Relaxed crystal structures

Li2CuPS4 (I-4), relaxed in r2SCAN:
{"group": "I-4", "cell": {"a": 5.513, "c": 9.803}, "sites": [["Li", "2a", 0, 0, 0], ["P", "2b", 0, 0, 0.5], ["Li", "2c", 0, 0.5, 0.25], ["Cu", "2d", 0, 0.5, 0.75], ["S", "8g", 0.2921, 0.2752, 0.1208]]}

RbCu(SH)2 (C2), relaxed in r2SCAN:
{"group": "C2", "cell": {"a": 7.691, "b": 5.666, "c": 6.477, "beta": 101.69}, "sites": [["Rb", "2a", 0, 0, 0], ["Cu", "2b", 0, 0.5036, 0.5], ["S", "4c", 0.6598, 0.0028, 0.266], ["H", "4c", 0.8125, 0.047, 0.4048]]}

CuMgPS4 (I-4), relaxed in r2SCAN:
{"group": "I-4", "cell": {"a": 5.688, "c": 9.193}, "sites": [["P", "2b", 0, 0, 0.5], ["Mg", "2c", 0, 0.5, 0.25], ["Cu", "2d", 0, 0.5, 0.75], ["S", "8g", 0.294, 0.2676, 0.1151]]}

CuAl2SCl5 (Pmna), relaxed in r2SCAN:
{"group": "Pmna", "cell": {"a": 13.447, "b": 6.21, "c": 11.912}, "sites": [["Cu", "4g", 0.25, 0.0636, 0.25], ["Al", "4e", 0.1124, 0, 0], ["Al", "4h", 0, 0.1327, 0.2771], ["S", "4h", 0, 0.216, 0.0886], ["Cl", "8i", 0.2033, 0.8138, 0.1113], ["Cl", "8i", 0.1343, 0.2885, 0.3352], ["Cl", "4h", 0, 0.8044, 0.3188]]}

LiCuAl2S4 (Pc), relaxed in r2SCANh:
{"group": "Pn", "cell": {"a": 7.635, "b": 6.473, "c": 6.177, "beta": 90.12}, "sites": [["Cu", "2a", 0.625, 0.8368, 0], ["Li", "2a", 0.8768, 0.3365, -0.0067], ["Al", "2a", 0.1273, 0.8284, -0.0052], ["Al", "2a", 0.3758, 0.3241, -0.0047], ["S", "2a", 0.1163, 0.8281, 0.3607], ["S", "2a", 0.38, 0.3128, 0.3613], ["S", "2a", 0.6366, 0.8431, 0.3734], ["S", "2a", 0.8711, 0.342, 0.3868]]}

LiCuAl2S4 (I-4), relaxed in r2SCANh:
{"group": "I-4", "cell": {"a": 5.396, "c": 10.398}, "sites": [["Li", "2a", 0, 0, 0], ["Al", "2b", 0, 0, 0.5], ["Al", "2c", 0, 0.5, 0.25], ["Cu", "2d", 0, 0.5, 0.75], ["S", "8g", 0.255, 0.2668, 0.1273]]}

LiCuMgSiS4 (Pc), relaxed in r2SCANh:
{"group": "Pn", "cell": {"a": 7.732, "b": 6.494, "c": 6.205, "beta": 89.98}, "sites": [["Cu", "2a", 0.625, 0.8229, 0], ["Li", "2a", 0.8751, 0.3471, -0.0115], ["Mg", "2a", 0.1328, 0.8266, -0.0077], ["Si", "2a", 0.3785, 0.3231, -0.006], ["S", "2a", 0.105, 0.8348, 0.3877], ["S", "2a", 0.3688, 0.3113, 0.3372], ["S", "2a", 0.6499, 0.8165, 0.3699], ["S", "2a", 0.8888, 0.3668, 0.3819]]}

CuMgBeAlS4 (Pc), relaxed in r2SCANh:
{"group": "Pn", "cell": {"a": 7.533, "b": 6.366, "c": 6.107, "beta": 90.13}, "sites": [["Cu", "2a", 0.625, 0.8347, 0], ["Mg", "2a", 0.8767, 0.3307, -0.0035], ["Be", "2a", 0.126, 0.826, -0.0038], ["Al", "2a", 0.3751, 0.321, -0.0025], ["S", "2a", 0.1129, 0.8305, 0.3439], ["S", "2a", 0.3903, 0.3073, 0.3674], ["S", "2a", 0.6382, 0.8616, 0.3773], ["S", "2a", 0.8603, 0.3371, 0.397]]}
